Relaxed surfaces of K3NaIr8Zn4Ge8 (P4mm)

Miller indices refer to the conventional cell with roughly a = 5.8 Å, c = 13.8 Å. A slab's termination, or an adsorbate's site, needn't be the most stable one. Unless it was free, the lattice is the bulk crystal's, which may come from another functional.

A (001) slab (8 Ge, 8 Ir, 3 K, 1 Na and 4 Zn atoms), relaxed in r2SCAN with the first 16 atoms held:
24
Lattice="5.8424 0 0 0 5.8424 0 0 0 26.8764" pbc="T T F"
Ir 1.46 1.46 10.705
Ir 4.382 1.46 10.705
Ir 1.46 4.382 10.705
Ir 4.382 4.382 10.705
Ge 2.921 0 12.088
Ge 0 2.921 12.088
Zn 0 0 12.404
Zn 2.921 2.921 12.402
Zn 2.921 0 14.533
Zn 0 2.921 14.533
Ge 0 0 14.848
Ge 2.921 2.921 14.837
Ir 1.462 1.462 16.23
Ir 4.381 1.462 16.23
Ir 1.462 4.381 16.23
Ir 4.381 4.381 16.23
K 2.921 0 7.746
K 0 2.921 7.746
Ge 0 0 9.306
Ge 2.921 2.921 9.307
Ge 2.921 0 17.645
Ge 0 2.921 17.645
Na 2.921 2.921 18.535
K 0 0 19.226
